Relaxed surfaces of WLiSbO6 (P312)

Miller indices refer to the conventional cell with roughly a = 5.0 Å, c = 4.5 Å. A slab's termination, or an adsorbate's site, needn't be the most stable one. Unless it was free, the lattice is the bulk crystal's, which may come from another functional.

A (11-20) slab (5 Li, 30 O, 5 Sb and 5 W atoms), relaxed in r2SCAN+rVV10:
45
Lattice="4.4098 0 0 0 8.5354 0 0 0 26.384" pbc="T T F"
O 1.698 8.48 7.021
O 0.548 3.146 7.228
O 0.896 5.724 7.522
Li 1.85 1.693 7.684
Sb 2.042 7.179 8.248
W 0.052 4.314 8.408
O 3.11 5.646 8.796
O 3.145 2.972 9.023
O 3.423 8.354 9.176
O 1.05 4.221 9.91
O 1.067 1.368 9.952
O 1.141 7.145 9.96
Sb 2.217 2.758 10.72
Li 2.273 5.688 10.719
W 4.397 8.501 10.729
O 3.307 1.34 11.494
O 3.306 4.162 11.606
O 3.329 7.151 11.573
O 1.097 2.891 12.345
O 1.115 8.446 12.299
O 1.104 5.597 12.463
Li 2.205 1.375 13.192
W 0 4.223 13.192
Sb 2.205 7.078 13.192
O 3.306 5.597 13.921
O 3.313 2.891 14.039
O 3.295 8.446 14.085
O 1.104 4.162 14.778
O 1.081 7.151 14.811
O 1.103 1.34 14.89
Sb 2.193 2.758 15.664
Li 2.137 5.688 15.665
W 0.013 8.501 15.655
O 3.343 1.368 16.432
O 3.269 7.145 16.424
O 3.359 4.221 16.474
O 0.987 8.354 17.208
O 1.265 2.972 17.361
O 1.3 5.646 17.588
W 4.358 4.314 17.976
Sb 2.368 7.179 18.136
Li 2.56 1.693 18.7
O 3.513 5.724 18.862
O 3.862 3.146 19.156
O 2.712 8.48 19.363

A (11-22) slab (7 Li, 42 O, 7 Sb and 7 W atoms), relaxed in r2SCAN+rVV10:
63
Lattice="6.6129 0 0 0 8.5354 0 0 0 27.3427" pbc="T T F"
O 0.598 8.001 6.561
Li 3.822 7.088 7.843
O 0.703 1.766 8.042
W 0.492 0.045 8.15
O 5.066 0.011 8.194
O 2.499 8.367 8.55
O 3.874 5.571 8.979
O 3.8 2.8 9.067
O 0.124 6.893 9.252
Sb 3.89 0.903 9.484
Li 0.76 2.661 9.758
O 5.822 1.407 10.149
O 5.958 4.306 10.051
W 4.058 4.341 10.198
O 2.025 4.21 10.324
Sb 0.78 5.612 10.466
O 2.128 1.227 10.689
O 2.035 7.061 10.96
O 4.134 0.057 11.426
O 4.15 2.914 11.746
O 4.087 5.56 11.703
Sb 5.475 1.558 12.027
Li 5.405 7.145 12.021
W 2.039 8.526 12.058
O 0.214 0.053 12.238
O 0.146 5.666 12.284
O 0.23 2.931 12.378
O 2.338 1.308 13.443
O 2.245 4.385 13.395
O 2.436 7.219 13.464
Li 3.679 2.888 13.671
W 0.373 4.266 13.671
Sb 3.679 5.709 13.671
O 5.021 1.308 13.9
O 5.113 4.385 13.947
O 4.923 7.219 13.879
O 0.515 2.931 14.965
O 0.532 0.053 15.105
O 0.6 5.666 15.059
Sb 1.884 1.558 15.316
Li 1.953 7.145 15.322
W 5.319 8.526 15.285
O 3.208 2.914 15.597
O 3.272 5.56 15.64
O 3.224 0.057 15.917
O 5.324 7.061 16.383
O 5.23 1.227 16.654
Sb 6.579 5.612 16.877
O 5.334 4.21 17.018
W 3.3 4.341 17.144
O 1.537 1.407 17.193
O 1.401 4.306 17.292
Li 6.598 2.661 17.585
Sb 3.469 0.903 17.859
O 0.622 6.893 18.091
O 3.559 2.8 18.276
O 3.485 5.571 18.363
O 4.859 8.367 18.793
O 2.293 0.011 19.149
W 0.254 0.045 19.193
O 0.043 1.766 19.301
Li 3.536 7.088 19.5
O 0.148 8.001 20.782

A (11-20) slab (8 Li, 48 O, 8 Sb and 8 W atoms), relaxed in r2SCAN+rVV10 with the first 24 atoms held:
72
Lattice="4.4098 0 0 0 8.5354 0 0 0 33.7758" pbc="T T F"
O 3.31 5.653 13.933
O 3.31 2.934 14.021
O 3.31 8.484 14.086
O 1.099 4.217 14.762
O 1.099 7.201 14.827
O 1.099 1.385 14.915
W 0 0 15.656
Sb 2.205 2.845 15.656
Li 2.205 5.69 15.656
O 3.31 1.385 16.397
O 3.31 7.201 16.485
O 3.31 4.217 16.55
O 1.099 8.484 17.226
O 1.099 2.934 17.291
O 1.099 5.653 17.379
Li 2.205 1.423 18.12
W 0 4.268 18.12
Sb 2.205 7.113 18.12
O 3.31 2.934 18.949
O 3.31 5.653 18.861
O 3.31 8.484 19.014
O 1.099 4.217 19.69
O 1.099 1.385 19.843
O 1.099 7.201 19.755
O 1.703 8.532 7.024
O 0.551 3.196 7.228
O 0.896 5.776 7.525
Li 1.859 1.745 7.68
Sb 2.043 7.23 8.251
W 0.053 4.363 8.408
O 3.11 5.696 8.798
O 3.145 3.02 9.021
O 3.425 8.404 9.182
O 1.051 4.269 9.909
O 1.069 1.417 9.959
O 1.143 7.196 9.964
W 4.398 0.016 10.734
Sb 2.221 2.808 10.721
Li 2.272 5.736 10.718
O 3.308 1.389 11.499
O 3.304 4.217 11.602
O 3.33 7.201 11.578
O 1.095 2.941 12.343
O 1.117 8.494 12.309
O 1.1 5.649 12.456
Li 2.189 1.422 13.202
W 0.001 4.271 13.192
Sb 2.203 7.119 13.193
W 4.409 0.003 20.584
Sb 2.207 2.851 20.582
Li 2.221 5.689 20.574
O 3.31 1.381 21.32
O 3.315 7.209 21.433
O 3.293 4.226 21.467
O 1.08 2.933 22.198
O 1.106 8.485 22.174
O 1.102 5.656 22.277
W 0.012 4.283 23.042
Li 2.137 1.468 23.058
Sb 2.189 7.076 23.055
O 3.267 2.928 23.812
O 3.341 5.685 23.817
O 3.359 0.001 23.867
O 0.985 4.137 24.594
O 1.264 7.288 24.755
O 1.3 1.428 24.978
W 4.357 0.096 25.368
Sb 2.366 2.962 25.525
Li 2.551 6.013 26.096
O 3.513 1.508 26.251
O 3.859 7.464 26.548
O 2.707 4.264 26.752
